Relaxed structures from a DFT study of Co at the Σ13 (510)[001] symmetric tilt grain boundary in fcc Cu

They can include metastable forms and reference structures, such as a clean host or a free molecule. Learned potentials proposed many of the starting structures, and made any amorphous part.

A periodic cell (CoCu203, net moment 1.9 μB), relaxed in r2SCAN with the first 36 atoms held:
204
Lattice="10.727 0 0 0 9.1162 0 0 0 24.288" pbc="T T T"
Cu 2.682 0.606 0
Cu 6.257 0.606 0
Cu 9.833 0.606 0
Cu 0.894 4.289 0
Cu 4.47 4.289 0
Cu 8.045 4.289 0
Cu 2.682 6.128 0
Cu 6.257 6.128 0
Cu 9.833 6.128 0
Cu 0.894 7.963 0
Cu 4.47 7.963 0
Cu 8.045 7.963 0
Cu 2.682 2.718 1.156
Cu 6.257 2.718 1.156
Cu 9.833 2.718 1.156
Cu 0.894 0.916 1.518
Cu 4.47 0.916 1.518
Cu 8.045 0.916 1.518
Cu 2.682 8.123 1.769
Cu 6.257 8.123 1.769
Cu 9.833 8.123 1.769
Cu 0.894 6.397 1.901
Cu 4.47 6.397 1.901
Cu 8.045 6.397 1.901
Cu 0.894 6.397 22.387
Cu 4.47 6.397 22.387
Cu 8.045 6.397 22.387
Cu 2.682 8.123 22.519
Cu 6.257 8.123 22.519
Cu 9.833 8.123 22.519
Cu 0.894 0.916 22.77
Cu 4.47 0.916 22.77
Cu 8.045 0.916 22.77
Cu 2.682 2.718 23.132
Cu 6.257 2.718 23.132
Cu 9.833 2.718 23.132
Cu 2.682 4.81 2.245
Cu 6.258 4.81 2.245
Cu 9.833 4.81 2.244
Cu 0.895 3.079 2.746
Cu 4.471 3.079 2.746
Cu 8.046 3.079 2.746
Cu 2.683 1.214 3.154
Cu 6.258 1.214 3.154
Cu 9.834 1.214 3.154
Cu 0.895 8.515 3.488
Cu 4.471 8.515 3.487
Cu 8.047 8.515 3.487
Cu 2.683 6.787 3.809
Cu 6.259 6.787 3.809
Cu 9.834 6.787 3.809
Cu 0.896 5.118 4.111
Cu 4.472 5.117 4.112
Cu 8.047 5.117 4.112
Cu 2.684 3.382 4.449
Cu 6.26 3.382 4.45
Cu 9.835 3.382 4.449
Cu 0.897 1.587 4.826
Cu 4.473 1.587 4.827
Cu 8.048 1.587 4.827
Cu 2.685 8.915 5.213
Cu 6.261 8.915 5.212
Cu 9.837 8.915 5.214
Cu 0.898 7.16 5.593
Cu 4.474 7.159 5.592
Cu 8.049 7.159 5.592
Cu 2.687 5.421 5.923
Cu 6.262 5.421 5.923
Cu 9.837 5.421 5.923
Cu 0.898 3.694 6.22
Cu 4.474 3.693 6.222
Cu 8.05 3.693 6.222
Cu 2.687 1.956 6.551
Cu 6.262 1.955 6.553
Cu 9.837 1.956 6.551
Cu 0.899 0.201 6.934
Cu 4.477 0.199 6.93
Cu 8.049 0.199 6.931
Cu 2.688 7.525 7.316
Cu 6.263 7.528 7.319
Cu 9.838 7.525 7.316
Cu 0.9 5.731 7.695
Cu 4.476 5.733 7.696
Cu 8.051 5.733 7.696
Cu 2.689 3.999 8.033
Cu 6.264 3.998 8.034
Cu 9.838 3.999 8.033
Cu 0.901 2.33 8.335
Cu 4.478 2.326 8.336
Cu 8.052 2.326 8.336
Cu 2.691 0.598 8.655
Cu 6.265 0.598 8.659
Cu 9.839 0.598 8.656
Cu 0.902 7.9 8.989
Cu 4.476 7.901 8.992
Cu 8.055 7.901 8.992
Cu 2.688 6.035 9.398
Cu 6.264 6.038 9.399
Cu 9.841 6.035 9.4
Cu 0.902 4.302 9.903
Cu 4.48 4.304 9.901
Cu 8.05 4.305 9.901
Cu 2.692 2.715 10.242
Cu 6.266 2.713 10.242
Cu 9.84 2.715 10.242
Co 0.904 0.977 10.382
Cu 4.476 0.991 10.378
Cu 8.056 0.99 10.379
Cu 2.688 8.199 10.631
Cu 6.266 8.198 10.63
Cu 9.846 8.199 10.632
Cu 0.903 6.399 10.989
Cu 4.475 6.397 10.989
Cu 8.054 6.397 10.988
Cu 6.266 1.149 12.147
Cu 0.903 2.98 12.143
Cu 4.481 2.985 12.147
Cu 8.053 2.985 12.147
Cu 2.688 4.825 12.136
Cu 6.266 4.824 12.123
Cu 9.842 4.827 12.13
Cu 4.48 8.506 12.149
Cu 8.054 8.506 12.149
Cu 2.694 1.149 12.152
Cu 9.84 1.149 12.152
Cu 0.904 8.499 12.164
Cu 0.903 6.385 13.303
Cu 4.483 6.393 13.3
Cu 8.053 6.393 13.3
Cu 2.696 8.193 13.671
Cu 6.268 8.196 13.667
Cu 9.838 8.194 13.671
Cu 0.904 0.995 13.918
Cu 4.482 0.989 13.919
Cu 8.052 0.989 13.919
Cu 2.695 2.717 14.048
Cu 6.267 2.716 14.048
Cu 9.84 2.717 14.048
Cu 0.904 4.298 14.393
Cu 4.482 4.303 14.391
Cu 8.055 4.303 14.391
Cu 2.693 6.031 14.892
Cu 6.267 6.033 14.895
Cu 9.841 6.031 14.893
Cu 0.903 7.899 15.297
Cu 4.481 7.898 15.302
Cu 8.052 7.898 15.302
Cu 2.69 0.599 15.634
Cu 6.266 0.598 15.636
Cu 9.841 0.599 15.634
Cu 0.901 2.326 15.959
Cu 4.478 2.327 15.956
Cu 8.052 2.327 15.957
Cu 2.69 3.994 16.259
Cu 6.266 3.995 16.259
Cu 9.841 3.994 16.259
Cu 0.901 5.731 16.595
Cu 4.477 5.731 16.597
Cu 8.053 5.731 16.597
Cu 2.689 7.526 16.97
Cu 6.265 7.526 16.973
Cu 9.841 7.526 16.97
Cu 0.9 0.198 17.358
Cu 4.475 0.199 17.36
Cu 8.052 0.199 17.36
Cu 2.688 1.953 17.74
Cu 6.263 1.953 17.74
Cu 9.838 1.953 17.74
Cu 0.899 3.692 18.072
Cu 4.474 3.691 18.071
Cu 8.05 3.691 18.072
Cu 2.687 5.42 18.365
Cu 6.262 5.42 18.366
Cu 9.838 5.421 18.365
Cu 0.898 7.159 18.696
Cu 4.474 7.159 18.697
Cu 8.05 7.159 18.697
Cu 2.685 8.912 19.077
Cu 6.261 8.913 19.077
Cu 9.838 8.912 19.077
Cu 0.896 1.585 19.464
Cu 4.472 1.586 19.465
Cu 8.048 1.586 19.465
Cu 2.684 3.381 19.84
Cu 6.26 3.381 19.84
Cu 9.836 3.381 19.84
Cu 0.896 5.117 20.177
Cu 4.471 5.117 20.177
Cu 8.047 5.117 20.177
Cu 2.684 6.786 20.48
Cu 6.26 6.786 20.48
Cu 9.835 6.786 20.48
Cu 0.896 8.514 20.803
Cu 4.471 8.514 20.802
Cu 8.047 8.514 20.802
Cu 2.683 1.212 21.135
Cu 6.258 1.213 21.135
Cu 9.834 1.212 21.135
Cu 0.894 3.079 21.541
Cu 4.47 3.079 21.542
Cu 8.046 3.079 21.542
Cu 2.681 4.81 22.045
Cu 6.257 4.809 22.045
Cu 9.832 4.81 22.045

A periodic cell (CoCu203, net moment 1.9 μB), relaxed in r2SCAN with the first 36 atoms held:
204
Lattice="10.727 0 0 0 9.1162 0 0 0 24.288" pbc="T T T"
Cu 2.682 0.606 0
Cu 6.257 0.606 0
Cu 9.833 0.606 0
Cu 0.894 4.289 0
Cu 4.47 4.289 0
Cu 8.045 4.289 0
Cu 2.682 6.128 0
Cu 6.257 6.128 0
Cu 9.833 6.128 0
Cu 0.894 7.963 0
Cu 4.47 7.963 0
Cu 8.045 7.963 0
Cu 2.682 2.718 1.156
Cu 6.257 2.718 1.156
Cu 9.833 2.718 1.156
Cu 0.894 0.916 1.518
Cu 4.47 0.916 1.518
Cu 8.045 0.916 1.518
Cu 2.682 8.123 1.769
Cu 6.257 8.123 1.769
Cu 9.833 8.123 1.769
Cu 0.894 6.397 1.901
Cu 4.47 6.397 1.901
Cu 8.045 6.397 1.901
Cu 0.894 6.397 22.387
Cu 4.47 6.397 22.387
Cu 8.045 6.397 22.387
Cu 2.682 8.123 22.519
Cu 6.257 8.123 22.519
Cu 9.833 8.123 22.519
Cu 0.894 0.916 22.77
Cu 4.47 0.916 22.77
Cu 8.045 0.916 22.77
Cu 2.682 2.718 23.132
Cu 6.257 2.718 23.132
Cu 9.833 2.718 23.132
Cu 2.683 4.81 2.245
Cu 6.258 4.81 2.245
Cu 9.833 4.81 2.245
Cu 0.895 3.08 2.745
Cu 4.471 3.079 2.747
Cu 8.046 3.079 2.746
Cu 2.683 1.213 3.154
Cu 6.258 1.213 3.154
Cu 9.834 1.213 3.154
Cu 0.895 8.514 3.486
Cu 4.472 8.514 3.487
Cu 8.046 8.514 3.487
Cu 2.683 6.787 3.808
Cu 6.259 6.786 3.807
Cu 9.834 6.787 3.809
Cu 0.896 5.116 4.112
Cu 4.472 5.116 4.112
Cu 8.047 5.115 4.112
Cu 2.684 3.38 4.449
Cu 9.836 3.381 4.449
Cu 6.26 3.38 4.45
Cu 0.897 1.586 4.825
Cu 4.473 1.586 4.828
Cu 8.048 1.586 4.828
Cu 2.686 8.915 5.211
Cu 6.261 8.914 5.214
Cu 9.835 8.914 5.211
Cu 0.898 7.158 5.592
Cu 4.477 7.157 5.59
Cu 8.046 7.157 5.591
Cu 2.687 5.418 5.921
Cu 6.262 5.42 5.924
Cu 9.836 5.418 5.921
Cu 0.899 3.69 6.222
Cu 4.474 3.692 6.223
Cu 8.05 3.692 6.223
Cu 2.687 1.954 6.553
Cu 6.262 1.954 6.554
Cu 9.838 1.954 6.553
Cu 0.899 0.198 6.929
Cu 4.476 0.198 6.932
Cu 8.05 0.198 6.932
Cu 2.691 7.526 7.311
Cu 6.263 7.525 7.321
Cu 9.836 7.525 7.312
Cu 0.901 5.731 7.692
Cu 4.476 5.731 7.696
Cu 8.051 5.731 7.697
Cu 2.687 3.995 8.034
Cu 6.264 3.997 8.034
Cu 9.841 3.996 8.034
Cu 0.901 2.32 8.338
Cu 4.477 2.325 8.338
Cu 8.053 2.325 8.338
Cu 2.689 0.594 8.659
Cu 6.265 0.598 8.659
Cu 9.84 0.593 8.659
Co 0.902 7.894 8.997
Cu 4.474 7.899 8.993
Cu 8.056 7.898 8.993
Cu 2.686 6.039 9.396
Cu 6.264 6.032 9.403
Cu 9.843 6.038 9.398
Cu 0.902 4.305 9.896
Cu 4.475 4.302 9.9
Cu 8.055 4.303 9.9
Cu 2.688 2.715 10.245
Cu 6.266 2.715 10.243
Cu 9.843 2.716 10.245
Cu 0.902 0.987 10.379
Cu 4.479 0.991 10.38
Cu 8.054 0.991 10.38
Cu 2.696 8.198 10.639
Cu 6.266 8.196 10.627
Cu 9.837 8.196 10.64
Cu 0.903 6.388 10.999
Cu 4.474 6.394 10.992
Cu 8.055 6.394 10.992
Cu 6.267 1.152 12.148
Cu 0.903 2.984 12.143
Cu 4.479 2.985 12.145
Cu 8.055 2.985 12.145
Cu 6.265 4.823 12.13
Cu 2.693 1.151 12.151
Cu 9.841 1.151 12.151
Cu 2.69 4.822 12.168
Cu 9.84 4.823 12.164
Cu 0.904 8.508 12.151
Cu 4.487 8.508 12.153
Cu 8.046 8.508 12.153
Cu 0.903 6.4 13.309
Cu 4.487 6.397 13.303
Cu 8.049 6.397 13.303
Cu 2.695 8.198 13.666
Cu 6.268 8.2 13.677
Cu 9.84 8.198 13.666
Cu 0.903 0.993 13.918
Cu 4.48 0.993 13.919
Cu 8.054 0.993 13.919
Cu 2.692 2.718 14.049
Cu 6.267 2.719 14.047
Cu 9.843 2.718 14.048
Cu 0.905 4.305 14.388
Cu 4.481 4.305 14.391
Cu 8.056 4.305 14.391
Cu 2.694 6.035 14.892
Cu 6.267 6.035 14.899
Cu 9.839 6.035 14.893
Cu 0.903 7.904 15.3
Cu 4.477 7.901 15.305
Cu 8.056 7.901 15.305
Cu 2.69 0.6 15.634
Cu 6.266 0.602 15.637
Cu 9.841 0.6 15.634
Cu 0.901 2.33 15.955
Cu 4.477 2.329 15.957
Cu 8.053 2.329 15.957
Cu 2.689 3.998 16.258
Cu 6.266 3.996 16.259
Cu 9.842 3.997 16.258
Cu 0.901 5.734 16.594
Cu 4.476 5.733 16.597
Cu 8.053 5.733 16.598
Cu 2.688 7.527 16.972
Cu 6.265 7.529 16.974
Cu 9.842 7.527 16.973
Cu 0.9 0.202 17.359
Cu 4.475 0.202 17.36
Cu 8.052 0.202 17.36
Cu 2.687 1.955 17.739
Cu 6.263 1.955 17.74
Cu 9.839 1.955 17.739
Cu 0.899 3.693 18.071
Cu 4.474 3.693 18.071
Cu 8.05 3.693 18.071
Cu 2.686 5.422 18.366
Cu 6.263 5.422 18.366
Cu 9.839 5.422 18.365
Cu 0.899 7.161 18.698
Cu 4.474 7.161 18.697
Cu 8.05 7.161 18.698
Cu 2.685 8.914 19.077
Cu 6.261 8.914 19.077
Cu 9.837 8.914 19.077
Cu 0.896 1.587 19.465
Cu 4.472 1.587 19.465
Cu 8.048 1.587 19.465
Cu 2.684 3.382 19.84
Cu 6.26 3.382 19.84
Cu 9.836 3.382 19.84
Cu 0.896 5.118 20.177
Cu 4.471 5.118 20.177
Cu 8.047 5.118 20.177
Cu 2.684 6.786 20.48
Cu 6.26 6.786 20.48
Cu 9.836 6.786 20.48
Cu 0.896 8.515 20.802
Cu 4.471 8.515 20.802
Cu 8.047 8.515 20.802
Cu 2.683 1.213 21.135
Cu 6.259 1.214 21.135
Cu 9.834 1.213 21.135
Cu 0.894 3.08 21.542
Cu 4.47 3.08 21.542
Cu 8.046 3.08 21.542
Cu 2.681 4.81 22.045
Cu 6.256 4.81 22.044
Cu 9.832 4.81 22.045

A periodic cell (CoCu203, net moment 1.9 μB), relaxed in r2SCAN with the first 36 atoms held:
204
Lattice="10.727 0 0 0 9.1162 0 0 0 24.288" pbc="T T T"
Cu 2.682 0.606 0
Cu 6.257 0.606 0
Cu 9.833 0.606 0
Cu 0.894 4.289 0
Cu 4.47 4.289 0
Cu 8.045 4.289 0
Cu 2.682 6.128 0
Cu 6.257 6.128 0
Cu 9.833 6.128 0
Cu 0.894 7.963 0
Cu 4.47 7.963 0
Cu 8.045 7.963 0
Cu 2.682 2.718 1.156
Cu 6.257 2.718 1.156
Cu 9.833 2.718 1.156
Cu 0.894 0.916 1.518
Cu 4.47 0.916 1.518
Cu 8.045 0.916 1.518
Cu 2.682 8.123 1.769
Cu 6.257 8.123 1.769
Cu 9.833 8.123 1.769
Cu 0.894 6.397 1.901
Cu 4.47 6.397 1.901
Cu 8.045 6.397 1.901
Cu 0.894 6.397 22.387
Cu 4.47 6.397 22.387
Cu 8.045 6.397 22.387
Cu 2.682 8.123 22.519
Cu 6.257 8.123 22.519
Cu 9.833 8.123 22.519
Cu 0.894 0.916 22.77
Cu 4.47 0.916 22.77
Cu 8.045 0.916 22.77
Cu 2.682 2.718 23.132
Cu 6.257 2.718 23.132
Cu 9.833 2.718 23.132
Cu 2.683 4.81 2.245
Cu 6.258 4.81 2.245
Cu 9.833 4.81 2.245
Cu 0.895 3.079 2.746
Cu 4.471 3.078 2.747
Cu 8.046 3.079 2.746
Cu 2.683 1.213 3.154
Cu 6.258 1.213 3.154
Cu 9.834 1.213 3.154
Cu 0.896 8.515 3.488
Cu 4.47 8.515 3.488
Cu 8.047 8.514 3.486
Cu 2.683 6.787 3.81
Cu 6.259 6.787 3.808
Cu 9.834 6.787 3.808
Cu 0.896 5.116 4.111
Cu 4.472 5.116 4.111
Cu 8.047 5.116 4.112
Cu 2.684 3.381 4.449
Cu 9.836 3.381 4.45
Cu 6.26 3.381 4.45
Cu 0.896 1.586 4.828
Cu 4.472 1.587 4.828
Cu 8.049 1.586 4.827
Cu 2.685 8.916 5.216
Cu 6.262 8.914 5.212
Cu 9.836 8.914 5.213
Cu 0.897 7.157 5.591
Cu 4.474 7.157 5.591
Cu 8.049 7.159 5.592
Cu 2.686 5.419 5.923
Cu 6.262 5.421 5.923
Cu 9.837 5.421 5.923
Cu 0.897 3.694 6.222
Cu 4.475 3.694 6.222
Cu 8.05 3.692 6.222
Cu 2.686 1.956 6.554
Cu 6.264 1.954 6.553
Cu 9.837 1.954 6.553
Cu 0.898 0.196 6.933
Cu 4.475 0.197 6.931
Cu 8.051 0.198 6.933
Cu 2.688 7.526 7.317
Cu 6.263 7.526 7.318
Cu 9.839 7.526 7.319
Cu 0.9 5.732 7.697
Cu 4.475 5.731 7.696
Cu 8.051 5.733 7.694
Cu 2.688 3.994 8.036
Cu 6.265 3.997 8.033
Cu 9.838 3.998 8.034
Cu 0.898 2.325 8.337
Cu 4.479 2.325 8.336
Cu 8.053 2.325 8.338
Co 2.689 0.591 8.668
Cu 6.263 0.597 8.659
Cu 9.842 0.597 8.66
Cu 0.902 7.899 8.997
Cu 4.478 7.899 8.996
Cu 8.053 7.9 8.992
Cu 2.689 6.038 9.4
Cu 6.265 6.035 9.396
Cu 9.837 6.034 9.4
Cu 0.903 4.303 9.9
Cu 4.476 4.302 9.899
Cu 8.052 4.303 9.899
Cu 2.689 2.712 10.242
Cu 6.267 2.717 10.246
Cu 9.839 2.717 10.246
Cu 0.898 0.991 10.384
Cu 4.482 0.992 10.383
Cu 8.054 0.99 10.379
Cu 2.692 8.19 10.641
Cu 6.268 8.197 10.631
Cu 9.839 8.196 10.632
Cu 0.896 6.393 10.991
Cu 4.485 6.391 10.992
Cu 8.049 6.395 10.991
Cu 2.691 1.149 12.147
Cu 0.901 2.986 12.149
Cu 4.48 2.986 12.148
Cu 8.054 2.984 12.147
Cu 2.689 4.821 12.114
Cu 9.839 4.823 12.136
Cu 6.269 1.151 12.151
Cu 9.839 1.15 12.151
Cu 6.267 4.822 12.157
Cu 0.9 8.506 12.151
Cu 4.482 8.506 12.151
Cu 8.054 8.507 12.151
Cu 0.907 6.393 13.302
Cu 4.473 6.395 13.303
Cu 8.058 6.395 13.303
Cu 2.692 8.196 13.666
Cu 6.268 8.196 13.668
Cu 9.843 8.196 13.668
Cu 0.904 0.992 13.917
Cu 4.479 0.992 13.917
Cu 8.055 0.99 13.92
Cu 2.692 2.718 14.046
Cu 6.268 2.718 14.05
Cu 9.843 2.717 14.049
Cu 0.905 4.304 14.393
Cu 4.48 4.304 14.392
Cu 8.056 4.304 14.391
Cu 2.69 6.034 14.897
Cu 6.266 6.032 14.891
Cu 9.844 6.033 14.894
Cu 0.903 7.9 15.301
Cu 4.478 7.9 15.3
Cu 8.054 7.899 15.301
Cu 2.69 0.599 15.632
Cu 6.265 0.599 15.635
Cu 9.842 0.599 15.635
Cu 0.901 2.328 15.956
Cu 4.477 2.328 15.956
Cu 8.053 2.328 15.957
Cu 2.69 3.995 16.259
Cu 6.266 3.996 16.259
Cu 9.841 3.996 16.26
Cu 0.901 5.732 16.597
Cu 4.478 5.732 16.596
Cu 8.053 5.732 16.595
Cu 2.689 7.528 16.972
Cu 6.265 7.526 16.971
Cu 9.841 7.527 16.971
Cu 0.9 0.2 17.359
Cu 4.475 0.2 17.359
Cu 8.051 0.2 17.359
Cu 2.687 1.953 17.739
Cu 6.263 1.953 17.739
Cu 9.838 1.953 17.74
Cu 0.899 3.692 18.071
Cu 4.474 3.692 18.071
Cu 8.05 3.692 18.071
Cu 2.687 5.421 18.365
Cu 6.263 5.421 18.365
Cu 9.838 5.421 18.366
Cu 0.898 7.16 18.697
Cu 4.474 7.16 18.697
Cu 8.05 7.16 18.697
Cu 2.686 8.913 19.078
Cu 6.261 8.913 19.076
Cu 9.837 8.913 19.077
Cu 0.897 1.586 19.465
Cu 4.472 1.587 19.464
Cu 8.048 1.586 19.464
Cu 2.684 3.381 19.84
Cu 6.26 3.381 19.84
Cu 9.836 3.381 19.84
Cu 0.896 5.118 20.177
Cu 4.471 5.118 20.177
Cu 8.047 5.118 20.177
Cu 2.684 6.786 20.48
Cu 6.26 6.786 20.48
Cu 9.835 6.786 20.48
Cu 0.896 8.514 20.802
Cu 4.472 8.514 20.802
Cu 8.047 8.514 20.802
Cu 2.683 1.213 21.135
Cu 6.259 1.213 21.135
Cu 9.834 1.213 21.135
Cu 0.894 3.08 21.542
Cu 4.47 3.079 21.542
Cu 8.046 3.079 21.542
Cu 2.681 4.81 22.045
Cu 6.257 4.81 22.044
Cu 9.832 4.81 22.045

A periodic cell (CoCu203, net moment 1.9 μB), relaxed in r2SCAN with the first 36 atoms held:
204
Lattice="10.727 0 0 0 9.1162 0 0 0 24.288" pbc="T T T"
Cu 2.682 0.606 0
Cu 6.257 0.606 0
Cu 9.833 0.606 0
Cu 0.894 4.289 0
Cu 4.47 4.289 0
Cu 8.045 4.289 0
Cu 2.682 6.128 0
Cu 6.257 6.128 0
Cu 9.833 6.128 0
Cu 0.894 7.963 0
Cu 4.47 7.963 0
Cu 8.045 7.963 0
Cu 2.682 2.718 1.156
Cu 6.257 2.718 1.156
Cu 9.833 2.718 1.156
Cu 0.894 0.916 1.518
Cu 4.47 0.916 1.518
Cu 8.045 0.916 1.518
Cu 2.682 8.123 1.769
Cu 6.257 8.123 1.769
Cu 9.833 8.123 1.769
Cu 0.894 6.397 1.901
Cu 4.47 6.397 1.901
Cu 8.045 6.397 1.901
Cu 0.894 6.397 22.387
Cu 4.47 6.397 22.387
Cu 8.045 6.397 22.387
Cu 2.682 8.123 22.519
Cu 6.257 8.123 22.519
Cu 9.833 8.123 22.519
Cu 0.894 0.916 22.77
Cu 4.47 0.916 22.77
Cu 8.045 0.916 22.77
Cu 2.682 2.718 23.132
Cu 6.257 2.718 23.132
Cu 9.833 2.718 23.132
Cu 2.682 4.81 2.245
Cu 6.258 4.81 2.245
Cu 9.833 4.81 2.245
Cu 0.895 3.079 2.746
Cu 4.471 3.079 2.746
Cu 8.046 3.079 2.746
Cu 2.683 1.213 3.154
Cu 6.259 1.213 3.154
Cu 9.834 1.213 3.154
Cu 0.896 8.515 3.487
Cu 4.471 8.515 3.487
Cu 8.046 8.514 3.487
Cu 2.683 6.787 3.808
Cu 6.259 6.787 3.809
Cu 9.834 6.787 3.809
Cu 0.896 5.116 4.111
Cu 4.472 5.116 4.111
Cu 8.048 5.116 4.111
Cu 2.684 3.381 4.449
Cu 6.26 3.381 4.449
Cu 9.835 3.381 4.449
Cu 0.897 1.587 4.827
Cu 4.473 1.587 4.827
Cu 8.048 1.586 4.827
Cu 2.685 8.914 5.214
Cu 6.261 8.914 5.213
Cu 9.837 8.914 5.213
Cu 0.898 7.158 5.592
Cu 4.474 7.158 5.592
Cu 8.049 7.158 5.592
Cu 2.686 5.421 5.922
Cu 6.262 5.42 5.923
Cu 9.837 5.42 5.923
Cu 0.898 3.692 6.221
Cu 4.474 3.692 6.222
Cu 8.05 3.692 6.222
Cu 2.686 1.953 6.551
Cu 6.263 1.954 6.552
Cu 9.838 1.954 6.552
Cu 0.899 0.199 6.931
Cu 4.474 0.199 6.931
Cu 8.051 0.198 6.93
Cu 2.688 7.526 7.318
Cu 6.264 7.526 7.317
Cu 9.838 7.526 7.316
Cu 0.899 5.731 7.693
Cu 4.477 5.731 7.694
Cu 8.051 5.732 7.696
Cu 2.688 3.995 8.03
Cu 6.265 3.996 8.033
Cu 9.839 3.996 8.033
Cu 0.9 2.325 8.335
Cu 4.478 2.325 8.335
Cu 8.053 2.325 8.336
Cu 2.689 0.601 8.66
Cu 6.266 0.597 8.657
Cu 9.839 0.597 8.657
Cu 0.9 7.898 8.989
Cu 4.479 7.898 8.989
Cu 8.053 7.901 8.991
Cu 2.689 6.032 9.395
Cu 6.265 6.035 9.4
Cu 9.841 6.036 9.398
Cu 0.899 4.304 9.896
Cu 4.48 4.304 9.896
Cu 8.054 4.304 9.901
Cu 2.69 2.721 10.244
Cu 6.268 2.715 10.242
Cu 9.84 2.714 10.242
Cu 0.902 0.989 10.376
Cu 4.48 0.989 10.376
Cu 8.054 0.989 10.378
Cu 2.691 8.195 10.623
Cu 6.267 8.196 10.63
Cu 9.843 8.197 10.63
Cu 0.904 6.394 10.989
Cu 4.473 6.393 10.989
Cu 8.055 6.398 10.989
Co 2.692 1.145 12.149
Cu 6.264 1.149 12.147
Cu 9.845 1.148 12.148
Cu 0.9 2.983 12.145
Cu 4.483 2.984 12.144
Cu 8.055 2.981 12.145
Cu 2.69 4.81 12.143
Cu 6.269 4.824 12.128
Cu 9.838 4.824 12.136
Cu 0.906 8.503 12.15
Cu 4.478 8.503 12.148
Cu 8.055 8.508 12.148
Cu 0.904 6.392 13.301
Cu 4.481 6.392 13.3
Cu 8.054 6.396 13.3
Cu 2.693 8.192 13.671
Cu 6.268 8.196 13.666
Cu 9.843 8.194 13.666
Cu 0.901 0.989 13.919
Cu 4.482 0.989 13.919
Cu 8.055 0.99 13.916
Cu 2.692 2.721 14.047
Cu 6.269 2.717 14.048
Cu 9.841 2.717 14.047
Cu 0.903 4.304 14.394
Cu 4.483 4.304 14.394
Cu 8.056 4.305 14.389
Cu 2.692 6.03 14.896
Cu 6.267 6.034 14.894
Cu 9.842 6.034 14.893
Cu 0.901 7.897 15.303
Cu 4.48 7.897 15.303
Cu 8.054 7.899 15.301
Cu 2.69 0.601 15.631
Cu 6.267 0.598 15.635
Cu 9.839 0.597 15.635
Cu 0.9 2.327 15.957
Cu 4.478 2.327 15.957
Cu 8.053 2.327 15.955
Cu 2.69 3.994 16.262
Cu 6.266 3.995 16.258
Cu 9.841 3.995 16.258
Cu 0.901 5.731 16.597
Cu 4.478 5.731 16.597
Cu 8.053 5.731 16.596
Cu 2.689 7.527 16.971
Cu 6.266 7.526 16.973
Cu 9.84 7.526 16.972
Cu 0.9 0.2 17.358
Cu 4.475 0.2 17.359
Cu 8.052 0.199 17.361
Cu 2.687 1.952 17.74
Cu 6.263 1.953 17.739
Cu 9.838 1.953 17.739
Cu 0.899 3.691 18.071
Cu 4.474 3.691 18.071
Cu 8.05 3.691 18.07
Cu 2.687 5.421 18.366
Cu 6.263 5.42 18.366
Cu 9.838 5.42 18.366
Cu 0.899 7.159 18.697
Cu 4.474 7.159 18.697
Cu 8.05 7.159 18.698
Cu 2.685 8.912 19.077
Cu 6.261 8.913 19.077
Cu 9.838 8.913 19.077
Cu 0.896 1.586 19.465
Cu 4.472 1.586 19.465
Cu 8.048 1.586 19.465
Cu 2.684 3.381 19.84
Cu 6.26 3.381 19.84
Cu 9.835 3.381 19.84
Cu 0.896 5.117 20.177
Cu 4.471 5.117 20.177
Cu 8.047 5.117 20.178
Cu 2.684 6.786 20.481
Cu 6.26 6.786 20.48
Cu 9.835 6.786 20.48
Cu 0.896 8.514 20.802
Cu 4.471 8.514 20.802
Cu 8.047 8.514 20.802
Cu 2.683 1.213 21.135
Cu 6.259 1.212 21.135
Cu 9.834 1.212 21.136
Cu 0.894 3.079 21.542
Cu 4.47 3.079 21.542
Cu 8.046 3.079 21.542
Cu 2.681 4.81 22.045
Cu 6.256 4.809 22.045
Cu 9.832 4.81 22.045
